Relaxed structures: Fm-3m Pt(111) on Pm-3m YPd3(111)

4 cells of Pt(111) on 1 of YPd3(111), with [01-1] along [10-1]; the film is strained by +3.8% and +3.8% in the plane and −4.3% along its normal. The learned potential PET-MAD placed the film on the substrate, for up to three pairs of terminations. DFT then relaxed up to 6 Å on each side of the interface, with the rest of the substrate held and the rest of the film rigid, and the same atoms of each slab alone.

The interface (Pd15Pt24Y5), relaxed in r2SCAN+rVV10:
44
Lattice="5.7742 0 0 -2.8871 5.0006 0 0 0 35.84" pbc="T T F"
Y 0.001 3.341 6.633
Pd 1.441 0.837 6.742
Pd 4.325 0.841 6.742
Pd 2.886 3.338 6.742
Y 5.77 0.002 9.041
Pd -1.433 2.512 9.022
Pd 1.431 2.51 9.023
Pd -0.003 4.99 9.023
Pd 0 1.667 11.379
Y 2.887 1.667 11.379
Pd -1.443 4.167 11.379
Pd 1.444 4.167 11.379
Pd 1.453 0.838 13.715
Pd 4.323 0.838 13.715
Pd 2.888 3.324 13.715
Y 0.002 3.333 13.752
Y 0 0 16.012
Pd 2.888 0.035 16.091
Pd 1.477 2.481 16.089
Pd 4.301 2.482 16.092
Pt 0.003 3.332 18.288
Pt 1.456 0.838 18.37
Pt 4.33 0.834 18.37
Pt 2.89 3.321 18.37
Pt 0.009 1.673 20.542
Pt -1.426 4.157 20.541
Pt 1.443 4.156 20.542
Pt 2.897 1.661 20.604
Pt 5.772 0 22.71
Pt -1.434 2.507 22.721
Pt 1.435 2.504 22.718
Pt -0.002 4.987 22.721
Pt 1.433 0.838 24.855
Pt 4.32 0.838 24.855
Pt -0.011 3.338 24.855
Pt 2.877 3.338 24.855
Pt -0.011 1.674 27.004
Pt 2.876 1.674 27.004
Pt -1.455 4.174 27.004
Pt 1.432 4.174 27.004
Pt 2.874 0.011 29.187
Pt 5.761 0.011 29.187
Pt 1.431 2.511 29.187
Pt 4.318 2.511 29.187

The strained slab of Fm-3m Pt(111) alone (Pt24), relaxed in r2SCAN+rVV10:
24
Lattice="5.7742 0 0 -2.8871 5.0006 0 0 0 24" pbc="T T F"
Pt 1.465 0.823 6.616
Pt 4.352 0.823 6.616
Pt 0.021 3.324 6.616
Pt 2.908 3.324 6.616
Pt 0.021 1.654 8.802
Pt 2.908 1.654 8.802
Pt -1.422 4.154 8.802
Pt 1.465 4.154 8.802
Pt -1.437 2.494 10.939
Pt 1.45 2.494 10.939
Pt -2.881 4.995 10.939
Pt 0.006 4.995 10.939
Pt 1.447 0.829 13.078
Pt 4.335 0.829 13.078
Pt 0.004 3.329 13.078
Pt 2.891 3.329 13.078
Pt 0.003 1.664 15.227
Pt 2.89 1.664 15.227
Pt -1.44 4.165 15.227
Pt 1.447 4.165 15.227
Pt 0.002 0.002 17.41
Pt 2.889 0.002 17.41
Pt -1.442 2.502 17.41
Pt 1.445 2.502 17.41
